Relaxed point defects in BaHfS3 (Pnma)

Each is one defect in a periodic cell, named by the atoms that it adds and removes. Nearby atoms may have rearranged, and its site needn't be the most stable one. Unless it was free, the lattice is the bulk crystal's, which may come from another functional.

Hf in place of one S atom (Ba12Hf13S35, charge +6), loosely relaxed in r2SCAN:
60
Lattice="8.7864 3.8643 0 0 11.593 0 0 -3.8643 14.4176" pbc="T T T"
Hf 1.115 0.66 0.827
Hf 1.115 5.144 0.821
Hf 1.424 8.69 0.805
S 8.777 6.762 1.211
S 8.435 10.749 1.481
S 8.442 14.372 1.474
Ba 5.267 2.836 2.321
Ba 4.809 6.748 2.435
Ba 4.833 10.712 2.428
S 2.395 1.2 3.028
S 2.418 4.609 3.007
S 2.434 8.724 2.98
S 6.597 8.896 4.017
S 6.715 4.711 4.112
S 6.949 12.517 4.16
Ba 8.502 6.864 4.252
Ba 0.616 6.761 4.641
Ba 0.585 -0.943 4.707
Hf 2.571 2.898 4.922
S 4.682 2.832 5.725
S 4.282 6.737 5.655
S 4.277 10.695 5.718
Hf 5.766 8.711 6.268
Hf 5.989 4.954 6.442
Hf 6.12 12.384 6.411
S 1.692 1.316 6.666
S 1.768 4.604 6.712
S 1.615 8.686 7.051
S 7.341 6.851 7.174
S 7.416 10.484 7.228
S 7.39 2.92 7.253
Hf 3.019 6.756 7.915
Hf 3.109 10.487 7.985
Hf 3.12 2.872 8.132
S 4.638 0.926 8.587
S 4.638 4.843 8.613
S 4.622 8.64 8.624
Ba 8.239 4.814 9.684
Ba 8.217 8.665 9.697
Ba 8.335 12.561 9.675
S 1.97 -0.903 10.104
S 1.942 6.654 10.057
S 1.933 2.88 10.155
S 6.293 10.63 11.235
S 6.345 2.896 11.286
S 6.284 6.728 11.279
Ba 3.769 8.632 11.716
Ba 3.886 0.997 11.764
Ba 3.826 4.816 11.852
S 0.235 -2.915 12.933
S 0.221 0.995 12.937
S 0.156 4.815 12.899
Hf 7.253 6.796 13.439
Hf 7.294 10.58 13.37
Hf 7.272 2.919 13.477
S 5.787 8.721 14.292
S 5.876 0.941 14.355
S 2.775 2.859 14.368
S 5.9 4.827 14.416
S 2.772 6.81 14.368

Hf in place of one S atom (Ba12Hf13S35, charge +3, atomic moments summing to 0.6 μB), loosely relaxed in r2SCAN:
60
Lattice="8.7864 3.8643 0 0 11.593 0 0 -3.8643 14.4176" pbc="T T T"
S 5.796 4.706 0.133
S 5.905 8.749 0.092
S 5.813 12.574 0.071
Hf 1.444 8.677 0.822
Hf 1.407 0.838 0.917
Hf 1.314 4.894 0.857
S 8.545 10.634 1.437
S 8.582 14.467 1.492
S 8.626 6.701 1.645
Ba 4.927 10.614 2.539
Ba 4.98 2.895 2.604
Ba 4.817 6.754 2.596
S 2.497 0.99 3.023
S 2.432 4.765 2.975
S 2.409 8.693 3.024
S 6.834 8.699 4.144
S 6.841 4.859 4.17
S 6.869 12.548 4.157
Ba 0.535 -0.955 4.705
Ba 0.564 6.748 4.713
Ba 0.567 2.911 4.762
S 4.181 2.917 5.74
S 4.156 6.795 5.746
S 4.181 10.672 5.706
Hf 5.846 1.013 6.328
Hf 5.754 4.86 6.301
Hf 5.834 8.713 6.319
S 1.592 0.988 7.153
S 7.242 2.932 7.203
S 1.555 4.857 7.212
S 7.225 6.827 7.187
S 1.566 8.742 7.18
S 7.249 10.64 7.214
Hf 3.058 10.651 7.913
Hf 2.993 2.944 8.089
Hf 2.986 6.79 8.082
S 4.629 0.988 8.684
S 4.624 4.853 8.716
S 4.598 8.748 8.686
Ba 8.155 4.984 9.374
Ba 8.206 12.552 9.533
Ba 8.256 8.73 9.725
S 1.916 -0.829 10.292
S 1.939 2.871 10.273
S 1.931 6.839 10.265
S 6.407 6.712 11.399
S 6.378 10.698 11.384
S 7.084 3.149 11.611
Ba 4.139 1.146 11.818
Ba 3.976 8.691 11.828
Ba 3.788 4.886 11.887
Hf 0.734 -0.724 12.397
S 0.168 -3.009 13.038
S 0.142 4.839 12.956
Hf 7.266 6.943 13.63
Hf 7.315 10.608 13.606
S 2.625 -0.884 14.036
Hf 7.187 2.858 14.105
S 2.771 2.866 14.277
S 2.85 6.757 14.346

Hf in place of one S atom (Ba12Hf13S35, charge +5, atomic moments summing to 0.5 μB), loosely relaxed in r2SCAN:
60
Lattice="8.7864 3.8643 0 0 11.593 0 0 -3.8643 14.4176" pbc="T T T"
S 2.831 10.631 0.044
S 5.856 4.787 0.104
S 6.077 8.642 0.067
Hf 1.431 5.071 0.94
Hf 1.459 8.691 0.966
Hf 1.203 0.626 1.052
S 0.015 2.923 1.527
S 8.566 10.665 1.602
S 8.438 14.357 1.634
Ba 4.997 2.849 2.596
Ba 4.899 6.793 2.58
Ba 4.868 10.59 2.568
S 2.451 0.991 3.041
S 2.528 4.786 2.993
S 2.415 8.67 3.144
S 6.798 4.839 4.142
S 6.809 8.708 4.163
S 6.819 12.474 4.15
Ba 0.526 2.904 4.735
Ba 0.507 -0.997 4.766
Ba 0.554 6.718 4.826
S 4.089 2.872 5.744
S 4.075 10.604 5.734
S 4.069 6.759 5.774
Hf 5.641 4.837 6.225
Hf 5.785 0.878 6.308
Hf 5.757 8.715 6.314
S 1.574 0.969 7.112
S 7.148 2.798 7.095
S 7.136 6.819 7.117
S 1.517 8.675 7.246
S 1.513 4.777 7.307
S 7.188 10.589 7.253
Hf 2.979 2.862 8.009
Hf 2.991 10.594 7.993
Hf 2.963 6.762 8.146
S 4.585 0.941 8.677
S 4.596 4.767 8.757
S 4.549 8.703 8.777
Ba 7.964 4.801 8.979
Ba 8.251 12.49 9.638
Ba 8.223 8.658 9.744
S 1.717 -0.764 10.217
S 1.914 6.751 10.347
S 1.851 2.663 10.459
S 6.328 10.573 11.41
S 7.281 6.291 11.549
S 7.284 3.187 11.589
Ba 4.466 1.326 11.717
Hf 0.659 0.867 11.806
Ba 3.553 8.912 11.917
Ba 3.809 4.962 11.978
S 0.231 -3.061 13.127
S 0.187 4.868 13.072
S 2.207 -0.139 13.414
Hf 7.358 10.527 13.576
Hf 7.337 6.903 13.866
Hf 7.431 2.664 13.967
S 2.859 3.038 14.369
S 5.738 8.688 14.412

Hf in place of one Ba atom (Ba11Hf13S36, charge +2), loosely relaxed in r2SCAN:
60
Lattice="8.7864 3.8643 0 0 11.593 0 0 -3.8643 14.4176" pbc="T T T"
S 5.87 12.559 0.05
S 5.825 4.823 0.1
S 5.847 8.689 0.061
Hf 1.392 0.998 0.838
Hf 1.418 4.826 0.758
Hf 1.356 8.649 0.831
S 8.516 6.765 1.473
S 8.535 10.599 1.457
S 8.521 14.505 1.47
Ba 4.875 2.89 2.498
Ba 4.872 6.763 2.532
Ba 4.906 10.623 2.469
S 2.418 0.967 3.032
S 2.404 4.806 2.993
S 2.401 8.711 3.023
S 6.929 12.556 4.105
S 6.835 4.823 4.176
S 6.849 8.702 4.173
Ba 0.59 -0.938 4.691
Ba 0.539 2.892 4.682
Ba 0.618 6.731 4.681
S 4.255 2.862 5.776
S 4.199 6.761 5.765
S 4.266 10.666 5.757
Hf 5.98 0.968 6.258
Hf 5.86 8.666 6.349
Hf 5.858 4.847 6.36
S 1.575 8.733 7.235
S 1.607 0.968 7.262
S 7.325 2.905 7.264
S 1.542 4.789 7.268
S 7.301 6.757 7.284
S 7.327 10.635 7.262
Hf 3.016 2.968 7.997
Hf 3.041 10.561 7.977
Hf 3.049 6.751 8.125
S 4.783 0.967 8.599
S 4.637 4.842 8.712
S 4.65 8.677 8.704
Ba 8.304 12.612 9.747
Ba 8.201 4.817 9.777
Ba 8.081 8.733 9.767
S 1.891 6.754 10.244
S 2.371 -0.715 10.377
S 2.369 2.622 10.399
Hf 4.257 0.968 10.872
S 6.031 2.725 11.405
S 6.292 6.741 11.375
S 6.044 10.808 11.403
Ba 3.768 4.842 12.019
Ba 3.788 8.673 12.016
S 0.08 -2.888 12.921
S 0.059 0.896 12.904
S 0.086 4.866 12.907
Hf 7.328 6.748 13.577
Hf 7.261 2.862 13.7
Hf 7.283 10.664 13.693
S 2.795 -0.979 14.343
S 2.782 2.899 14.347
S 2.77 6.762 14.392
